Relaxed structures from a DFT study of Co substituting for Si at the coincidence interface of B20 CoSi(001) with TiN(001)

They can include metastable forms and reference structures, such as a clean host or a free molecule. Learned potentials proposed many of the starting structures, and made any amorphous part.

A periodic cell (Co49N36Si47Ti36, net moment 5.9 μB), relaxed in r2SCAN with the first 34 atoms held:
168
Lattice="8.7644 0 0 0 8.7644 0 0.3739 -0.2169 22.9423" pbc="T T T"
N 5.925 0.057 19.01
N 5.936 2.935 19.006
N 8.79 2.94 19.036
N 2.962 5.871 19.044
Ti 4.413 7.338 19.049
N 2.968 0.06 19.062
N 8.785 0.053 19.064
N 2.959 2.928 19.065
Ti 4.426 4.424 19.058
Ti 1.547 7.343 19.135
Ti 1.506 1.495 19.152
Ti 1.539 4.403 19.208
Ti 7.34 4.397 19.209
N 8.827 5.878 19.2
Ti 7.326 7.345 19.234
Ti 4.462 1.491 19.299
N 5.85 5.879 19.279
Ti 7.349 1.504 19.689
Co 0.425 5.918 21.166
Co 5.097 5.923 21.295
Si 8.553 8.206 21.546
Co 5.052 1.561 21.612
Si 8.507 3.62 21.563
Si 4.158 3.701 21.565
Si 4.182 8.142 21.558
Co 0.649 1.554 21.657
Si 2.824 1.479 22.137
Si 2.768 5.881 22.097
Si 7.205 1.49 22.332
Co 1.906 3.776 22.336
Si 7.161 5.866 22.259
Co 1.953 8.06 22.337
Co 6.333 3.729 22.407
Co 6.362 8.09 22.392
Co 3.72 3.012 0.74
Si 0.225 5.249 0.724
Si 4.599 5.248 0.719
Co 3.738 7.352 0.68
Co 8.145 7.355 0.68
Si 0.267 0.839 0.783
Si 4.619 0.838 0.778
Co 8.125 3.029 0.786
Si 1.606 7.405 1.535
Co 2.487 0.782 1.625
Co 6.877 0.79 1.633
Si 1.593 3.041 1.55
Si 5.969 3.046 1.585
Co 2.471 5.184 1.598
Co 6.858 5.192 1.616
Si 5.99 7.417 1.557
Co 0.285 1.716 2.911
Co 4.662 1.714 2.909
Co 0.278 6.104 2.895
Co 4.656 6.102 2.888
Si 3.784 3.869 2.952
Si 8.178 3.876 2.967
Si 3.791 8.234 2.952
Si 8.182 8.234 2.951
Si 2.426 1.668 3.764
Si 6.807 1.669 3.772
Co 1.556 3.918 3.818
Co 5.927 3.918 3.818
Si 2.423 6.054 3.76
Si 6.801 6.055 3.764
Co 1.555 8.281 3.813
Co 5.938 8.287 3.811
Si 0.23 0.841 5.136
Si 4.613 0.841 5.145
Co 3.745 2.994 5.097
Co 8.122 2.993 5.092
Si 0.238 5.24 5.148
Si 4.607 5.238 5.148
Co 3.748 7.372 5.105
Co 8.123 7.371 5.101
Si 1.604 3.043 5.942
Si 5.983 3.042 5.946
Co 2.475 0.789 6.002
Co 6.848 0.784 6.023
Co 2.471 5.204 6.026
Co 6.848 5.188 6.02
Si 1.609 7.418 5.973
Si 5.983 7.423 5.961
Co 0.304 1.707 7.268
Co 4.709 1.722 7.285
Si 3.79 3.891 7.334
Si 8.186 3.867 7.319
Co 0.286 6.112 7.305
Co 4.699 6.121 7.31
Si 3.788 8.242 7.384
Si 8.194 8.244 7.355
Si 2.439 1.645 8.107
Co 1.536 3.904 8.139
Si 6.847 1.646 8.158
Co 5.933 3.949 8.176
Si 6.822 6.034 8.19
Co 1.556 8.267 8.203
Co 5.937 8.312 8.242
Si 2.392 6.07 8.255
Co 3.76 2.948 9.401
Co 8.164 2.958 9.411
Co 3.784 7.348 9.503
Co 8.086 7.345 9.478
Si 0.296 5.286 9.644
Si 0.277 0.749 9.667
Si 4.661 0.802 9.758
Si 4.653 5.215 9.751
Si 1.557 2.903 10.161
Si 5.917 2.935 10.15
Co 2.495 0.8 10.261
Co 2.49 5.021 10.32
Si 6 7.36 10.367
Co 6.899 0.864 10.513
Co 6.91 4.991 10.532
Co 1.522 7.358 10.681
Ti 2.979 2.949 12.32
Ti 8.825 5.884 12.335
Ti 8.803 0.015 12.525
Ti 2.997 0.039 12.629
N 7.34 1.458 12.558
N 7.347 4.455 12.586
Ti 2.989 5.872 12.564
Ti 5.871 -0.014 12.686
Ti 5.887 2.956 12.715
Ti 8.821 2.961 12.66
Ti 5.881 5.914 12.692
N 1.508 7.325 12.678
N 1.497 1.5 12.75
N 4.43 1.501 12.758
N 1.481 4.429 12.757
N 4.423 4.407 12.786
N 4.391 7.331 12.781
N 7.412 7.314 12.835
N 2.958 0.034 14.785
N 5.9 0.034 14.802
N 8.822 0.035 14.769
Ti 1.514 1.512 14.786
Ti 4.412 1.509 14.81
Ti 7.368 1.479 14.753
N 2.96 2.954 14.816
N 5.897 2.956 14.797
N 8.808 2.955 14.775
Ti 1.505 4.408 14.782
Ti 4.406 4.404 14.843
Ti 7.372 4.434 14.808
N 2.958 5.874 14.798
N 5.896 5.87 14.835
Ti 1.494 7.327 14.823
Ti 7.378 7.326 14.832
N 8.82 5.87 14.863
Ti 4.433 7.337 14.856
N 7.363 1.493 16.898
Ti 2.976 0.042 16.97
Ti 8.783 0.041 17.019
Ti 5.916 0.066 16.98
N 1.499 1.49 16.988
N 4.436 1.497 16.99
Ti 5.912 2.926 16.962
Ti 8.792 2.946 16.973
Ti 2.977 2.953 17.011
N 1.5 4.411 17.036
N 4.434 4.409 16.983
N 7.355 4.418 17.011
Ti 2.947 5.866 16.971
Ti 5.899 5.874 16.988
N 1.498 7.344 17.011
N 4.434 7.339 16.982
N 7.357 7.332 17.044
Ti 8.817 5.873 17.064

A periodic cell (Co49N36Si47Ti36, net moment 6.5 μB), relaxed in r2SCAN with the first 34 atoms held:
168
Lattice="8.7644 0 0 0 8.7644 0 0.3739 -0.2169 22.9423" pbc="T T T"
N 5.925 0.057 19.01
N 5.936 2.935 19.006
N 8.79 2.94 19.036
N 2.962 5.871 19.044
Ti 4.413 7.338 19.049
N 2.968 0.06 19.062
N 8.785 0.053 19.064
N 2.959 2.928 19.065
Ti 4.426 4.424 19.058
Ti 1.547 7.343 19.135
Ti 1.506 1.495 19.152
Ti 1.539 4.403 19.208
Ti 7.34 4.397 19.209
N 8.827 5.878 19.2
Ti 7.326 7.345 19.234
Ti 4.462 1.491 19.299
N 5.85 5.879 19.279
Ti 7.349 1.504 19.689
Co 0.425 5.918 21.166
Co 5.097 5.923 21.295
Si 8.553 8.206 21.546
Co 5.052 1.561 21.612
Si 8.507 3.62 21.563
Si 4.158 3.701 21.565
Si 4.182 8.142 21.558
Co 0.649 1.554 21.657
Si 2.824 1.479 22.137
Si 2.768 5.881 22.097
Si 7.205 1.49 22.332
Co 1.906 3.776 22.336
Si 7.161 5.866 22.259
Co 1.953 8.06 22.337
Co 6.333 3.729 22.407
Co 6.362 8.09 22.392
Co 3.714 3.012 0.739
Si 0.219 5.248 0.722
Si 4.593 5.248 0.715
Co 3.733 7.353 0.681
Co 8.139 7.356 0.68
Si 0.261 0.839 0.781
Si 4.614 0.838 0.776
Co 8.119 3.03 0.785
Si 1.586 3.04 1.549
Si 1.6 7.404 1.533
Co 2.48 0.782 1.621
Co 6.87 0.79 1.632
Si 5.961 3.046 1.584
Co 2.466 5.184 1.594
Co 6.85 5.191 1.614
Si 5.983 7.417 1.557
Co 0.273 1.716 2.909
Co 4.653 1.713 2.905
Si 3.776 3.869 2.949
Co 0.266 6.103 2.892
Co 4.649 6.102 2.886
Si 3.784 8.235 2.949
Si 8.17 8.232 2.949
Si 8.166 3.876 2.965
Si 2.413 1.667 3.758
Si 6.794 1.669 3.772
Co 1.543 3.919 3.812
Co 5.917 3.918 3.819
Si 2.413 6.054 3.751
Si 6.788 6.053 3.766
Co 1.542 8.281 3.806
Co 5.929 8.286 3.813
Si 0.209 0.834 5.13
Si 4.604 0.845 5.142
Co 3.729 2.988 5.089
Co 8.102 2.997 5.092
Si 0.216 5.239 5.146
Si 4.601 5.238 5.147
Co 3.734 7.376 5.097
Co 8.103 7.364 5.101
Si 1.588 3.038 5.931
Co 2.45 0.786 6.001
Co 6.837 0.781 6.02
Si 5.966 3.046 5.955
Co 2.458 5.193 5.996
Co 6.831 5.208 6.041
Si 1.582 7.412 5.955
Si 5.97 7.425 5.974
Co 0.286 1.709 7.251
Co 4.677 1.715 7.278
Si 3.777 3.874 7.333
Si 8.152 3.875 7.309
Co 0.245 6.121 7.316
Co 4.684 6.122 7.31
Si 8.138 8.226 7.377
Si 3.788 8.259 7.353
Si 2.425 1.644 8.123
Co 1.525 3.89 8.122
Si 2.393 6.034 8.145
Si 6.792 1.641 8.156
Co 5.91 3.959 8.171
Co 1.503 8.287 8.171
Si 6.763 6.074 8.318
Co 5.92 8.289 8.29
Co 3.717 2.948 9.425
Co 8.124 2.964 9.373
Co 3.675 7.34 9.418
Si 0.235 0.849 9.606
Si 0.227 5.167 9.575
Co 8.174 7.359 9.602
Si 4.646 0.736 9.829
Si 4.66 5.273 9.778
Si 5.855 2.933 10.137
Si 1.528 2.942 10.189
Co 2.428 0.755 10.284
Co 2.424 5.137 10.281
Si 1.634 7.356 10.438
Co 6.889 0.931 10.518
Co 6.912 4.925 10.547
Co 5.903 7.301 10.562
Ti 8.834 0.014 12.24
Ti 8.841 5.887 12.163
Ti 2.963 2.944 12.282
Ti 3.005 0.051 12.615
N 7.365 1.455 12.551
N 7.372 4.458 12.583
Ti 2.998 5.852 12.584
Ti 5.892 0.03 12.713
Ti 5.888 2.951 12.707
Ti 8.829 2.963 12.658
Ti 5.892 5.856 12.74
N 1.519 7.323 12.671
N 4.459 7.335 12.672
N 1.482 1.49 12.775
N 4.432 1.507 12.753
N 1.475 4.442 12.781
N 4.422 4.398 12.773
N 7.421 7.32 12.782
N 2.969 0.029 14.78
N 5.909 0.033 14.792
N 8.827 0.03 14.814
Ti 1.508 1.493 14.774
Ti 4.414 1.509 14.809
Ti 7.388 1.469 14.762
N 2.959 2.951 14.826
N 5.908 2.952 14.794
N 8.815 2.954 14.779
Ti 1.507 4.413 14.772
Ti 4.407 4.398 14.85
Ti 7.383 4.434 14.827
N 2.966 5.878 14.788
N 5.906 5.872 14.829
Ti 1.494 7.333 14.838
Ti 7.396 7.332 14.806
N 8.825 5.87 14.901
Ti 4.445 7.337 14.854
N 7.364 1.494 16.899
Ti 2.977 0.044 16.963
Ti 8.787 0.038 17.029
Ti 5.919 0.06 16.964
N 1.502 1.49 16.994
N 4.438 1.496 16.989
Ti 5.912 2.925 16.96
Ti 8.795 2.943 16.98
Ti 2.978 2.95 17.011
N 1.503 4.411 17.043
N 4.438 4.407 16.984
N 7.357 4.417 17.015
Ti 2.952 5.867 16.961
Ti 5.904 5.877 16.956
N 1.501 7.343 17.02
N 4.435 7.34 16.976
N 7.361 7.331 17.046
Ti 8.817 5.875 17.064

A periodic cell (Co49N36Si47Ti36, net moment 4.8 μB), relaxed in r2SCAN with the first 34 atoms held:
168
Lattice="8.7644 0 0 0 8.7644 0 0.3739 -0.2169 22.9423" pbc="T T T"
N 5.925 0.057 19.01
N 5.936 2.935 19.006
N 8.79 2.94 19.036
N 2.962 5.871 19.044
Ti 4.413 7.338 19.049
N 2.968 0.06 19.062
N 8.785 0.053 19.064
N 2.959 2.928 19.065
Ti 4.426 4.424 19.058
Ti 1.547 7.343 19.135
Ti 1.506 1.495 19.152
Ti 1.539 4.403 19.208
Ti 7.34 4.397 19.209
N 8.827 5.878 19.2
Ti 7.326 7.345 19.234
Ti 4.462 1.491 19.299
N 5.85 5.879 19.279
Ti 7.349 1.504 19.689
Co 0.425 5.918 21.166
Co 5.097 5.923 21.295
Si 8.553 8.206 21.546
Co 5.052 1.561 21.612
Si 8.507 3.62 21.563
Si 4.158 3.701 21.565
Si 4.182 8.142 21.558
Co 0.649 1.554 21.657
Si 2.824 1.479 22.137
Si 2.768 5.881 22.097
Si 7.205 1.49 22.332
Co 1.906 3.776 22.336
Si 7.161 5.866 22.259
Co 1.953 8.06 22.337
Co 6.333 3.729 22.407
Co 6.362 8.09 22.392
Co 3.707 3.028 0.743
Si 0.216 5.263 0.724
Si 4.591 5.264 0.717
Co 3.726 7.369 0.687
Co 8.133 7.371 0.687
Si 0.257 0.854 0.787
Si 4.61 0.853 0.781
Co 8.114 3.045 0.789
Si 1.593 7.433 1.542
Co 2.473 0.81 1.63
Co 6.863 0.817 1.638
Si 1.581 3.066 1.558
Si 5.956 3.071 1.591
Co 2.458 5.211 1.6
Co 6.845 5.217 1.619
Si 5.978 7.443 1.564
Co 0.265 1.753 2.917
Co 4.638 1.752 2.912
Co 0.256 6.142 2.896
Co 4.635 6.141 2.888
Si 3.765 3.908 2.955
Si 8.158 3.912 2.972
Si 3.774 8.273 2.961
Si 8.163 8.274 2.96
Si 2.404 1.714 3.775
Si 6.78 1.716 3.779
Co 1.53 3.968 3.827
Co 5.904 3.968 3.821
Si 2.403 6.106 3.761
Si 6.78 6.106 3.771
Co 1.533 8.335 3.82
Co 5.913 8.336 3.82
Co 8.088 3.045 5.102
Co 3.71 3.052 5.101
Co 3.713 7.44 5.12
Co 8.097 7.439 5.115
Si 0.205 0.899 5.157
Si 4.581 0.904 5.16
Si 0.207 5.303 5.152
Si 4.585 5.303 5.153
Co 2.438 0.866 6.037
Co 6.812 0.858 6.037
Si 1.579 3.101 5.956
Si 5.944 3.117 5.96
Co 2.447 5.277 6.011
Co 6.814 5.279 6.017
Si 1.578 7.502 5.989
Si 5.952 7.496 5.98
Co 0.266 1.785 7.291
Co 4.646 1.803 7.286
Si 8.126 3.944 7.3
Co 0.237 6.198 7.311
Co 4.641 6.21 7.317
Si 3.739 3.947 7.351
Si 8.14 8.314 7.385
Si 3.783 8.367 7.421
Co 1.492 4.008 8.109
Si 2.433 1.689 8.241
Si 6.747 1.714 8.17
Co 5.877 4.04 8.162
Si 6.77 6.141 8.216
Si 2.388 6.156 8.168
Co 1.511 8.384 8.255
Co 5.917 8.379 8.259
Co 8.048 3.074 9.382
Co 3.589 3.118 9.481
Co 3.715 7.444 9.502
Si 8.899 0.935 9.561
Si 0.169 5.281 9.551
Co 8.08 7.447 9.582
Si 4.571 5.314 9.742
Si 5.774 2.989 10.095
Si 1.422 3.124 10.167
Co 2.357 5.243 10.287
Si 1.59 7.415 10.422
Si 5.889 7.514 10.37
Co 6.811 5.073 10.465
Co 2.09 0.926 10.587
Co 6.935 0.956 10.579
Co 4.539 0.978 10.681
Ti 8.852 5.855 12.166
Ti 2.986 2.955 12.287
Ti 8.826 -0.034 12.374
N 1.55 1.422 12.57
N 7.362 1.413 12.555
Ti 8.823 2.926 12.604
N 7.383 4.425 12.555
Ti 2.997 5.826 12.626
Ti 5.908 -0.075 12.722
Ti 3.02 -0.047 12.678
N 4.439 1.45 12.701
Ti 5.902 2.919 12.677
Ti 5.908 5.877 12.684
N 1.514 7.272 12.739
N 1.486 4.406 12.778
N 4.429 4.369 12.761
N 4.414 7.262 12.806
N 7.444 7.264 12.837
Ti 7.39 1.45 14.729
N 8.824 2.918 14.749
N 2.973 0.004 14.789
N 5.915 0.002 14.815
N 8.837 0.009 14.768
Ti 1.518 1.471 14.766
Ti 4.425 1.475 14.781
N 2.967 2.917 14.792
N 5.915 2.927 14.769
Ti 1.501 4.371 14.769
Ti 4.419 4.363 14.837
Ti 7.391 4.398 14.801
N 2.968 5.838 14.813
N 5.914 5.834 14.832
Ti 7.399 7.295 14.823
N 8.83 5.837 14.912
Ti 1.497 7.296 14.855
Ti 4.452 7.299 14.863
N 7.369 1.479 16.882
Ti 2.983 0.03 16.956
Ti 8.787 0.025 17.023
Ti 5.923 0.051 16.975
N 1.505 1.476 16.956
N 4.441 1.484 16.968
Ti 2.982 2.939 17
Ti 5.917 2.91 16.955
Ti 8.796 2.929 16.972
N 1.505 4.393 17.041
N 4.441 4.39 16.979
N 7.36 4.401 17.012
Ti 2.953 5.847 16.969
Ti 5.906 5.855 16.988
N 1.503 7.332 17.027
N 4.442 7.324 16.984
N 7.363 7.317 17.05
Ti 8.82 5.856 17.064

A periodic cell (Co48N36Si48Ti36), relaxed in r2SCAN with the first 34 atoms held:
168
Lattice="8.7644 0 0 0 8.7644 0 0.3739 -0.2169 22.9423" pbc="T T T"
N 5.925 0.057 19.01
N 5.936 2.935 19.006
N 8.79 2.94 19.036
N 2.962 5.871 19.044
Ti 4.413 7.338 19.049
N 2.968 0.06 19.062
N 8.785 0.053 19.064
N 2.959 2.928 19.065
Ti 4.426 4.424 19.058
Ti 1.547 7.343 19.135
Ti 1.506 1.495 19.152
Ti 1.539 4.403 19.208
Ti 7.34 4.397 19.209
N 8.827 5.878 19.2
Ti 7.326 7.345 19.234
Ti 4.462 1.491 19.299
N 5.85 5.879 19.279
Ti 7.349 1.504 19.689
Co 0.425 5.918 21.166
Co 5.097 5.923 21.295
Si 8.553 8.206 21.546
Co 5.052 1.561 21.612
Si 8.507 3.62 21.563
Si 4.158 3.701 21.565
Si 4.182 8.142 21.558
Co 0.649 1.554 21.657
Si 2.824 1.479 22.137
Si 2.768 5.881 22.097
Si 7.205 1.49 22.332
Co 1.906 3.776 22.336
Si 7.161 5.866 22.259
Co 1.953 8.06 22.337
Co 6.333 3.729 22.407
Co 6.362 8.09 22.392
Co 3.716 3.017 0.739
Si 0.221 5.255 0.726
Si 4.595 5.256 0.712
Co 3.738 7.358 0.683
Co 8.141 7.361 0.682
Si 0.261 0.845 0.788
Si 4.613 0.844 0.783
Co 8.126 3.036 0.786
Si 1.587 3.052 1.549
Si 1.603 7.42 1.534
Co 2.474 0.806 1.627
Co 6.864 0.808 1.635
Si 5.963 3.06 1.581
Co 2.463 5.201 1.598
Co 6.848 5.21 1.621
Si 5.984 7.43 1.558
Co 0.267 1.736 2.916
Co 4.646 1.736 2.91
Si 3.771 3.889 2.949
Co 0.263 6.127 2.895
Co 4.641 6.123 2.886
Si 3.777 8.256 2.947
Si 8.161 3.896 2.965
Si 8.165 8.256 2.951
Si 2.407 1.693 3.763
Si 6.784 1.693 3.773
Co 1.534 3.943 3.814
Co 5.908 3.944 3.819
Si 2.405 6.082 3.751
Si 6.782 6.084 3.764
Co 1.536 8.313 3.812
Co 5.916 8.314 3.817
Si 0.199 0.87 5.143
Co 3.717 3.024 5.095
Co 8.09 3.022 5.094
Si 0.208 5.272 5.142
Si 4.589 5.271 5.148
Co 3.72 7.407 5.105
Co 8.097 7.407 5.105
Si 4.586 0.876 5.153
Si 1.572 3.068 5.938
Co 2.441 0.832 6.006
Co 6.815 0.827 6.021
Si 5.946 3.076 5.958
Co 2.443 5.238 5.995
Co 6.821 5.242 6.01
Si 1.576 7.463 5.97
Si 5.953 7.462 5.978
Co 0.239 1.747 7.271
Co 4.628 1.757 7.298
Si 3.747 3.917 7.338
Si 8.129 3.911 7.306
Co 0.242 6.155 7.296
Co 4.639 6.154 7.306
Si 3.765 8.301 7.38
Si 8.135 8.278 7.38
Si 2.37 1.689 8.149
Co 1.509 3.955 8.107
Si 6.753 1.694 8.161
Co 5.884 3.987 8.157
Si 2.396 6.113 8.15
Si 6.779 6.107 8.202
Co 1.516 8.343 8.225
Co 5.904 8.349 8.255
Co 8.063 3.029 9.398
Co 3.636 2.986 9.459
Si 0.195 5.244 9.542
Co 3.711 7.43 9.501
Si 8.907 0.892 9.584
Co 8.127 7.411 9.565
Si 4.58 5.281 9.696
Si 4.531 0.852 9.762
Si 5.813 3.016 10.149
Si 1.449 3.062 10.175
Co 2.39 5.199 10.271
Co 6.832 5.117 10.412
Si 1.584 7.375 10.4
Si 5.971 7.404 10.364
Co 2.247 0.852 10.479
Co 6.815 0.956 10.545
Ti 8.848 5.865 12.153
Ti 3.001 2.968 12.286
Ti 8.828 -0.015 12.379
N 7.355 1.43 12.519
N 1.56 1.444 12.556
Ti 8.833 2.948 12.622
N 7.391 4.435 12.598
Ti 2.998 5.85 12.63
Ti 3.037 0.002 12.703
Ti 5.892 -0.041 12.692
Ti 5.912 2.921 12.695
Ti 5.915 5.895 12.675
N 1.52 7.29 12.723
N 4.447 1.491 12.763
N 1.489 4.426 12.778
N 4.435 4.397 12.767
N 4.413 7.303 12.773
N 7.445 7.286 12.827
Ti 7.394 1.459 14.732
N 2.974 0.02 14.791
N 5.922 0.017 14.8
N 8.841 0.022 14.762
Ti 1.519 1.491 14.768
Ti 4.43 1.496 14.804
N 2.97 2.936 14.805
N 5.917 2.942 14.79
N 8.828 2.932 14.758
Ti 1.507 4.388 14.767
Ti 4.422 4.385 14.837
Ti 7.396 4.413 14.797
N 2.973 5.857 14.808
N 5.917 5.852 14.829
Ti 1.497 7.312 14.842
Ti 7.403 7.31 14.813
N 8.833 5.853 14.914
Ti 4.458 7.32 14.856
N 7.372 1.485 16.881
Ti 2.987 0.036 16.954
Ti 8.79 0.031 17.021
Ti 5.926 0.058 16.976
N 1.506 1.483 16.958
N 4.443 1.492 16.988
Ti 2.985 2.946 17.005
Ti 5.919 2.918 16.962
Ti 8.797 2.937 16.968
N 1.506 4.402 17.041
N 4.443 4.399 16.979
N 7.362 4.409 17.015
Ti 2.954 5.856 16.967
Ti 5.909 5.865 16.985
N 1.504 7.337 17.025
N 4.443 7.33 16.983
N 7.365 7.325 17.045
Ti 8.82 5.864 17.069

A periodic cell (Co49N36Si47Ti36, net moment 6.6 μB), relaxed in r2SCAN with the first 34 atoms held:
168
Lattice="8.7644 0 0 0 8.7644 0 0.3739 -0.2169 22.9423" pbc="T T T"
N 5.925 0.057 19.01
N 5.936 2.935 19.006
N 8.79 2.94 19.036
N 2.962 5.871 19.044
Ti 4.413 7.338 19.049
N 2.968 0.06 19.062
N 8.785 0.053 19.064
N 2.959 2.928 19.065
Ti 4.426 4.424 19.058
Ti 1.547 7.343 19.135
Ti 1.506 1.495 19.152
Ti 1.539 4.403 19.208
Ti 7.34 4.397 19.209
N 8.827 5.878 19.2
Ti 7.326 7.345 19.234
Ti 4.462 1.491 19.299
N 5.85 5.879 19.279
Ti 7.349 1.504 19.689
Co 0.425 5.918 21.166
Co 5.097 5.923 21.295
Si 8.553 8.206 21.546
Co 5.052 1.561 21.612
Si 8.507 3.62 21.563
Si 4.158 3.701 21.565
Si 4.182 8.142 21.558
Co 0.649 1.554 21.657
Si 2.824 1.479 22.137
Si 2.768 5.881 22.097
Si 7.205 1.49 22.332
Co 1.906 3.776 22.336
Si 7.161 5.866 22.259
Co 1.953 8.06 22.337
Co 6.333 3.729 22.407
Co 6.362 8.09 22.392
Co 3.718 3.015 0.739
Si 0.223 5.252 0.72
Si 4.597 5.252 0.715
Co 3.736 7.357 0.68
Co 8.142 7.359 0.68
Si 0.265 0.842 0.782
Si 4.618 0.842 0.777
Co 8.123 3.033 0.785
Si 1.591 3.045 1.549
Si 1.605 7.41 1.533
Co 2.485 0.788 1.623
Co 6.874 0.797 1.634
Si 5.967 3.05 1.585
Co 2.47 5.189 1.594
Co 6.855 5.196 1.613
Si 5.988 7.424 1.557
Co 0.281 1.722 2.91
Co 4.66 1.721 2.909
Si 3.782 3.875 2.949
Co 0.275 6.111 2.888
Co 4.654 6.11 2.884
Si 8.179 8.242 2.948
Si 8.174 3.883 2.963
Si 3.791 8.245 2.951
Si 2.422 1.675 3.763
Si 6.802 1.678 3.778
Co 1.552 3.925 3.811
Co 5.925 3.925 3.817
Si 2.422 6.065 3.751
Si 6.797 6.068 3.756
Co 1.549 8.292 3.807
Co 5.937 8.303 3.812
Si 0.217 0.849 5.139
Co 3.741 3 5.091
Co 8.114 3.007 5.089
Si 0.234 5.25 5.136
Si 4.608 5.247 5.138
Co 3.748 7.388 5.099
Co 8.116 7.38 5.096
Si 4.617 0.861 5.158
Si 1.598 3.045 5.937
Co 2.47 0.801 6.001
Co 6.839 0.812 6.045
Si 5.977 3.056 5.957
Co 2.469 5.201 5.997
Co 6.85 5.217 6.012
Si 1.605 7.428 5.951
Si 5.981 7.448 5.964
Co 0.285 1.723 7.266
Co 4.683 1.754 7.315
Si 3.786 3.891 7.343
Si 8.167 3.872 7.31
Co 0.279 6.129 7.291
Co 4.698 6.128 7.291
Si 3.805 8.273 7.375
Si 8.167 8.256 7.363
Si 2.412 1.639 8.119
Co 1.525 3.915 8.127
Co 5.956 4.015 8.141
Si 6.76 1.676 8.25
Si 2.433 6.06 8.155
Si 6.831 6.082 8.192
Co 1.54 8.27 8.172
Co 5.946 8.293 8.259
Co 3.604 2.968 9.448
Co 8.132 2.984 9.407
Co 3.793 7.346 9.467
Si 0.248 0.843 9.586
Si 0.243 5.194 9.561
Co 8.175 7.36 9.554
Si 4.634 0.83 9.813
Si 4.652 5.162 9.78
Co 5.732 2.888 10.15
Si 1.482 2.952 10.215
Co 2.412 0.741 10.296
Co 2.42 5.161 10.277
Si 6.022 7.339 10.376
Si 1.654 7.351 10.399
Co 6.934 0.779 10.52
Co 6.918 5.038 10.494
Ti 8.845 5.883 12.165
Ti 8.836 -0.003 12.263
Ti 2.96 2.933 12.302
Ti 5.869 2.943 12.429
N 7.348 1.433 12.519
N 7.351 4.459 12.546
Ti 2.986 0.031 12.635
Ti 8.812 2.954 12.643
Ti 2.987 5.854 12.619
Ti 5.883 -0.023 12.705
Ti 5.895 5.901 12.708
N 1.508 7.312 12.709
N 1.471 1.482 12.768
N 4.425 1.485 12.759
N 1.464 4.435 12.774
N 4.422 4.398 12.761
N 4.396 7.323 12.767
N 7.449 7.307 12.838
Ti 7.363 1.48 14.741
N 2.961 0.031 14.79
N 5.904 0.027 14.796
N 8.819 0.031 14.822
Ti 1.498 1.493 14.771
Ti 4.421 1.511 14.792
N 2.954 2.946 14.812
N 5.908 2.948 14.769
N 8.803 2.949 14.769
Ti 1.495 4.4 14.768
Ti 4.419 4.386 14.83
Ti 7.362 4.419 14.802
N 2.959 5.864 14.798
N 5.901 5.866 14.824
Ti 4.438 7.333 14.846
Ti 7.395 7.325 14.812
N 8.816 5.858 14.909
Ti 1.488 7.326 14.851
N 7.36 1.493 16.89
Ti 2.973 0.041 16.967
Ti 8.784 0.038 17.029
Ti 5.916 0.065 16.965
N 1.499 1.488 16.992
N 4.438 1.496 16.987
Ti 2.984 2.947 17.003
Ti 5.908 2.923 16.981
Ti 8.788 2.94 16.971
N 1.5 4.407 17.043
N 4.438 4.401 16.977
N 7.353 4.412 17.009
Ti 2.95 5.859 16.962
Ti 5.9 5.866 16.963
N 1.498 7.341 17.026
N 4.434 7.335 16.982
N 7.357 7.328 17.05
Ti 8.816 5.871 17.063
